Relaxed structures from a DFT study of Co on Si's site in SiC (P63mc); 4H polytype, hexagonal (h) Si site

They can include metastable forms, forms that only their symmetry keeps from distorting, and reference structures, such as a clean host or a free molecule. Many lattices were held, and may come from another functional.

A supercell with the defect (36 C, 1 Co and 35 Si atoms, charge -2, net moment 3 μB), relaxed in r2SCAN:
72
Lattice="9.228 0 0 4.614 7.9917 0 0 0 10.0714" pbc="T T T"
Si 3.071 0.002 0.011
Si 6.158 0.002 0.011
Si 1.544 2.666 0.031
Si 4.614 2.67 0.012
Si 7.685 2.666 0.031
Si 3.083 5.323 0.012
Si 6.146 5.323 0.012
Si 9.228 5.32 0.011
Si 4.614 7.984 0.031
C 1.623 2.711 1.853
C 4.615 2.654 1.896
C 7.606 2.711 1.853
C 6.16 5.331 1.896
C 9.229 5.326 1.892
C 12.297 5.33 1.896
C 4.614 7.893 1.853
C 7.69 7.99 1.892
C 10.767 7.99 1.892
Si 3.056 1.792 2.507
Si 6.174 1.792 2.506
Co 9.229 1.775 2.528
Si 4.615 4.438 2.508
Si 7.686 4.411 2.507
Si 10.771 4.411 2.506
Si 6.126 7.112 2.507
Si 9.229 7.102 2.514
Si 12.33 7.112 2.507
C 3.074 1.777 4.412
C 6.155 1.777 4.412
C 4.615 4.438 4.41
C 7.69 4.436 4.412
C 10.767 4.436 4.412
C 6.15 7.103 4.412
C 9.228 7.102 4.414
C 12.307 7.103 4.412
C 9.229 1.775 4.54
Si 3.07 0.003 5.026
Si 6.159 0.003 5.026
Si 9.228 0.025 5.039
Si 7.713 2.649 5.039
Si 10.744 2.649 5.039
Si 4.615 2.658 5.026
Si 6.156 5.329 5.026
Si 9.229 5.319 5.026
Si 12.301 5.329 5.026
C 1.551 2.67 6.942
C 4.615 2.663 6.916
C 7.678 2.67 6.942
C 3.076 5.326 6.916
C 6.152 5.327 6.916
C 9.229 5.326 6.922
C 4.614 7.975 6.942
C 7.69 7.991 6.922
C 10.767 7.991 6.922
Si 1.534 0.889 7.565
Si 4.614 0.889 7.555
Si 7.695 0.889 7.565
Si 9.229 3.545 7.565
Si 3.081 3.553 7.56
Si 6.148 3.553 7.56
Si 4.615 6.209 7.56
Si 7.689 6.213 7.555
Si 10.768 6.213 7.555
C 4.614 0.888 9.449
C 3.085 3.556 9.436
C 6.143 3.556 9.436
C 4.615 6.204 9.436
C 7.69 6.214 9.449
C 10.767 6.214 9.449
C 1.539 0.886 9.452
C 7.69 0.886 9.452
C 9.229 3.551 9.452

A supercell with the defect (128 C, 1 Co and 127 Si atoms, charge -2, net moment 3 μB), relaxed in r2SCAN:
256
Lattice="12.304 0 0 6.152 10.6556 0 0 0 20.1428" pbc="T T T"
Si 3.067 0.004 0.011
Si 6.151 0.002 0.006
Si 9.235 0.004 0.01
Si 1.541 2.665 0.029
Si 4.61 2.667 0.006
Si 7.692 2.667 0.006
Si 10.761 2.666 0.03
Si 3.077 5.322 0.006
Si 6.151 5.327 0.002
Si 9.226 5.322 0.007
Si 12.303 5.317 0.011
Si 4.618 7.992 0.006
Si 7.684 7.992 0.007
Si 10.762 7.989 0.006
Si 13.843 7.989 0.006
Si 6.151 10.65 0.03
C 3.075 0 1.89
C 9.228 0 1.89
C 1.628 2.716 1.85
C 4.628 2.661 1.89
C 7.676 2.66 1.89
C 10.675 2.718 1.851
C 6.152 5.328 1.887
C 9.224 5.341 1.89
C 12.304 5.327 1.89
C 15.385 5.342 1.89
C 7.7 7.982 1.89
C 10.766 7.992 1.89
C 13.84 7.992 1.89
C 16.908 7.982 1.89
C 6.153 10.549 1.851
C 12.304 10.654 1.89
Si 3.058 1.793 2.507
Si 6.153 1.781 2.515
Si 9.249 1.793 2.507
Co 12.305 1.776 2.525
Si 4.612 4.439 2.511
Si 7.695 4.439 2.511
Si 10.762 4.415 2.507
Si 13.848 4.415 2.507
Si 6.153 7.109 2.511
Si 9.224 7.102 2.513
Si 12.304 7.096 2.515
Si 15.385 7.102 2.514
Si 7.666 9.777 2.507
Si 10.759 9.772 2.515
Si 13.85 9.772 2.515
Si 16.943 9.777 2.507
C 3.078 1.78 4.412
C 6.154 1.778 4.414
C 9.23 1.78 4.412
C 4.617 4.442 4.412
C 7.692 4.442 4.411
C 10.766 4.44 4.412
C 13.846 4.44 4.412
C 6.154 7.105 4.411
C 9.229 7.105 4.414
C 12.306 7.104 4.413
C 15.383 7.105 4.414
C 7.689 9.768 4.412
C 10.767 9.77 4.413
C 13.844 9.77 4.413
C 16.922 9.769 4.412
C 12.306 1.778 4.539
Si 3.067 0.006 5.022
Si 6.153 0.001 5.028
Si 9.238 0.006 5.022
Si 12.305 0.028 5.032
Si 4.608 2.662 5.027
Si 7.698 2.662 5.027
Si 10.79 2.651 5.032
Si 13.82 2.652 5.031
Si 6.153 5.329 5.027
Si 9.235 5.324 5.027
Si 12.305 5.317 5.022
Si 15.375 5.324 5.027
Si 7.69 8 5.027
Si 10.766 7.992 5.027
Si 13.843 7.992 5.028
Si 16.92 8 5.027
C 3.075 0.001 6.923
C 6.152 0 6.923
C 9.229 0.001 6.923
C 1.551 2.672 6.944
C 4.615 2.666 6.925
C 7.689 2.666 6.925
C 10.753 2.671 6.944
C 3.078 5.328 6.925
C 6.152 5.328 6.924
C 9.226 5.328 6.925
C 12.304 5.327 6.923
C 4.615 7.99 6.925
C 7.689 7.99 6.925
C 10.766 7.992 6.923
C 13.842 7.992 6.923
C 6.152 10.641 6.944
Si 1.533 0.89 7.549
Si 4.611 0.888 7.547
Si 7.692 0.888 7.547
Si 10.769 0.89 7.549
Si 12.303 3.546 7.549
Si 6.151 3.55 7.548
Si 4.613 6.216 7.548
Si 7.69 6.216 7.548
Si 10.766 6.212 7.547
Si 13.841 6.212 7.547
Si 9.225 8.881 7.547
Si 12.303 8.879 7.547
Si 15.381 8.881 7.547
Si 3.076 3.552 7.556
Si 9.227 3.551 7.556
Si 6.151 8.879 7.556
C 4.612 0.887 9.448
C 7.688 0.887 9.448
C 6.15 3.55 9.448
C 4.612 6.214 9.448
C 7.688 6.214 9.448
C 10.764 6.214 9.448
C 13.84 6.214 9.448
C 9.226 8.878 9.448
C 12.302 8.878 9.447
C 15.378 8.878 9.448
C 1.537 0.886 9.452
C 10.763 0.886 9.452
C 3.078 3.553 9.456
C 9.222 3.553 9.456
C 12.302 3.551 9.452
C 6.15 8.873 9.456
Si 3.074 0 10.068
Si 6.151 0 10.067
Si 9.228 0 10.069
Si 1.538 2.663 10.069
Si 4.614 2.664 10.07
Si 7.688 2.664 10.07
Si 10.764 2.663 10.069
Si 3.076 5.327 10.07
Si 6.151 5.327 10.068
Si 9.226 5.327 10.07
Si 12.303 5.326 10.068
Si 4.613 7.99 10.07
Si 7.689 7.99 10.07
Si 10.765 7.991 10.067
Si 13.841 7.99 10.067
Si 6.151 10.654 10.069
C 0 -0.001 11.96
C 3.077 -0.001 11.959
C 6.152 -0.001 11.957
C 9.227 -0.001 11.959
C 1.538 2.664 11.96
C 4.615 2.663 11.96
C 7.689 2.663 11.96
C 10.766 2.664 11.96
C 3.076 5.329 11.96
C 6.152 5.328 11.958
C 9.228 5.329 11.96
C 12.304 5.328 11.959
C 4.613 7.991 11.96
C 7.691 7.991 11.96
C 10.766 7.992 11.958
C 13.841 7.992 11.958
Si 3.076 1.776 12.591
Si 6.153 1.775 12.59
Si 9.229 1.776 12.591
Si 12.305 1.777 12.591
Si 4.615 4.44 12.59
Si 7.691 4.44 12.59
Si 10.767 4.44 12.591
Si 13.842 4.44 12.591
Si 6.153 7.104 12.59
Si 9.23 7.105 12.59
Si 12.305 7.104 12.59
Si 15.38 7.105 12.59
Si 7.691 9.769 12.591
Si 10.767 9.768 12.59
Si 13.843 9.768 12.59
Si 16.919 9.769 12.591
C 3.078 1.777 14.482
C 6.154 1.776 14.48
C 9.23 1.777 14.482
C 12.306 1.778 14.482
C 4.616 4.442 14.481
C 7.692 4.442 14.481
C 10.768 4.442 14.482
C 13.844 4.442 14.482
C 6.154 7.106 14.481
C 9.231 7.106 14.481
C 12.306 7.106 14.483
C 15.381 7.106 14.481
C 7.692 9.77 14.482
C 10.768 9.769 14.483
C 13.844 9.769 14.483
C 16.92 9.77 14.482
Si 0.001 0.002 15.113
Si 3.077 0.001 15.112
Si 6.153 0.001 15.112
Si 9.229 0.001 15.112
Si 1.538 2.664 15.113
Si 4.616 2.664 15.109
Si 7.691 2.664 15.109
Si 10.768 2.664 15.113
Si 3.076 5.33 15.109
Si 6.153 5.329 15.11
Si 9.23 5.33 15.109
Si 12.305 5.328 15.112
Si 4.614 7.993 15.109
Si 7.692 7.993 15.109
Si 10.767 7.993 15.112
Si 13.843 7.993 15.112
C 0 0 16.992
C 3.076 0 16.993
C 6.152 0 16.995
C 9.228 0 16.993
C 1.539 2.665 16.992
C 4.616 2.663 16.988
C 7.689 2.663 16.988
C 10.766 2.664 16.992
C 6.152 5.328 16.991
C 9.229 5.33 16.988
C 12.304 5.328 16.993
C 15.38 5.33 16.988
C 7.692 7.991 16.988
C 10.766 7.992 16.995
C 13.842 7.992 16.995
C 16.916 7.991 16.988
Si 1.536 0.888 17.639
Si 4.612 0.888 17.632
Si 7.691 0.888 17.632
Si 10.767 0.888 17.639
Si 12.303 3.549 17.639
Si 3.078 3.553 17.627
Si 6.152 3.551 17.629
Si 9.225 3.553 17.628
Si 4.613 6.216 17.629
Si 7.69 6.216 17.63
Si 10.765 6.214 17.632
Si 13.841 6.214 17.632
Si 6.151 8.876 17.628
Si 9.226 8.88 17.632
Si 12.303 8.879 17.632
Si 15.381 8.88 17.632
C 1.536 0.887 19.518
C 4.612 0.887 19.519
C 7.688 0.886 19.519
C 10.764 0.887 19.518
C 6.15 3.55 19.515
C 12.302 3.549 19.518
C 3.083 3.555 19.499
C 9.218 3.555 19.499
C 4.612 6.214 19.516
C 7.689 6.214 19.516
C 10.764 6.213 19.52
C 13.84 6.213 19.519
C 6.15 8.869 19.499
C 9.226 8.878 19.52
C 12.302 8.878 19.52
C 15.378 8.878 19.519

A supercell with the defect (36 C, 1 Co and 35 Si atoms, charge -2, net moment 3 μB), relaxed in HSE06 with r2SCAN's correction to the forces for the k-mesh:
72
Lattice="9.2062 0 0 4.6031 7.9728 0 0 0 10.0483" pbc="T T T"
Si 3.06 0.001 0.009
Si 6.14 0.001 0.009
Si 1.54 2.66 0.026
Si 4.6 2.663 0.011
Si 7.66 2.661 0.026
Si 3.072 5.31 0.011
Si 6.128 5.309 0.01
Si 9.203 5.306 0.009
Si 4.6 7.961 0.026
C 1.628 2.711 1.843
C 7.578 2.712 1.843
C 4.603 7.864 1.843
C 3.069 0 1.886
C 6.138 0 1.886
C 4.603 2.648 1.89
C 6.145 5.319 1.89
C 9.207 5.314 1.886
C 12.267 5.319 1.89
Si 3.053 1.793 2.498
Si 6.159 1.793 2.498
Co 9.209 1.773 2.522
Si 4.606 4.431 2.5
Si 7.668 4.405 2.499
Si 10.751 4.405 2.498
Si 6.114 7.096 2.498
Si 9.209 7.089 2.507
Si 12.304 7.095 2.498
C 3.073 1.78 4.4
C 6.146 1.78 4.4
C 4.609 4.435 4.398
C 7.677 4.432 4.401
C 10.748 4.432 4.4
C 6.14 7.094 4.401
C 9.212 7.093 4.402
C 12.285 7.093 4.4
C 9.212 1.778 4.544
Si 3.065 0.007 5.012
Si 6.147 0.007 5.012
Si 9.209 0.028 5.03
Si 7.696 2.649 5.029
Si 10.722 2.649 5.029
Si 4.606 2.657 5.011
Si 6.144 5.321 5.011
Si 9.209 5.311 5.012
Si 12.274 5.321 5.011
C 3.069 0.001 6.904
C 6.139 0 6.904
C 1.549 2.666 6.926
C 4.604 2.658 6.898
C 7.658 2.666 6.926
C 3.07 5.315 6.898
C 6.138 5.315 6.898
C 9.207 5.314 6.905
C 4.604 7.956 6.927
Si 1.528 0.886 7.546
Si 4.601 0.886 7.536
Si 7.674 0.886 7.546
Si 3.072 3.544 7.541
Si 6.13 3.544 7.541
Si 9.204 3.536 7.546
Si 4.601 6.192 7.541
Si 7.668 6.198 7.536
Si 10.741 6.198 7.536
C 1.528 0.88 9.428
C 4.597 0.882 9.425
C 7.665 0.881 9.428
C 3.072 3.544 9.411
C 6.121 3.544 9.411
C 9.2 3.539 9.428
C 4.597 6.184 9.411
C 7.665 6.195 9.425
C 10.735 6.195 9.425

A supercell with the defect (36 C, 1 Co and 35 Si atoms, charge -2, net moment 3 μB), relaxed in PBEsol with r2SCAN's correction to the forces for the k-mesh:
72
Lattice="9.2371 0 0 4.6185 7.9995 0 0 0 10.0796" pbc="T T T"
Si 3.069 0.001 0.009
Si 6.16 0.001 0.008
Si 4.615 2.67 0.012
Si 7.695 2.665 0.029
Si 10.773 2.664 0.029
Si 3.081 5.328 0.012
Si 6.149 5.327 0.013
Si 9.233 5.324 0.009
Si 13.852 7.997 0.028
C 1.602 2.702 1.864
C 4.619 2.657 1.897
C 7.636 2.701 1.862
C 6.165 5.336 1.897
C 9.237 5.333 1.892
C 12.309 5.337 1.897
C 4.618 7.927 1.862
C 7.698 7.998 1.892
C 10.776 7.998 1.892
Si 3.058 1.792 2.511
Si 6.185 1.792 2.511
Co 9.238 1.777 2.528
Si 4.621 4.446 2.51
Si 7.7 4.418 2.51
Si 10.779 4.418 2.51
Si 6.137 7.126 2.51
Si 9.24 7.112 2.515
Si 12.342 7.127 2.511
C 3.085 1.786 4.414
C 6.166 1.786 4.414
C 7.703 4.449 4.414
C 10.785 4.449 4.414
C 4.625 4.451 4.413
C 6.162 7.117 4.414
C 9.244 7.117 4.416
C 12.325 7.117 4.414
C 9.245 1.785 4.51
Si 3.076 0.008 5.03
Si 6.168 0.008 5.03
Si 9.241 0.029 5.033
Si 4.622 2.666 5.028
Si 7.723 2.658 5.034
Si 10.758 2.658 5.034
Si 6.165 5.339 5.029
Si 9.24 5.329 5.03
Si 12.316 5.339 5.028
C 3.079 0 6.927
C 6.159 0 6.927
C 1.552 2.673 6.94
C 4.62 2.666 6.921
C 7.687 2.673 6.94
C 3.08 5.333 6.921
C 6.159 5.333 6.921
C 9.238 5.333 6.927
C 4.62 7.987 6.939
Si 1.533 0.889 7.565
Si 4.617 0.889 7.56
Si 7.701 0.889 7.565
Si 9.236 3.548 7.565
Si 3.081 3.555 7.565
Si 6.153 3.555 7.565
Si 4.617 6.216 7.565
Si 7.694 6.218 7.561
Si 10.777 6.219 7.56
C 3.079 3.554 9.446
C 6.144 3.553 9.446
C 4.612 6.209 9.446
C 1.533 0.884 9.454
C 4.612 0.884 9.456
C 7.691 0.883 9.454
C 9.231 3.551 9.454
C 7.69 6.216 9.456
C 10.771 6.216 9.456
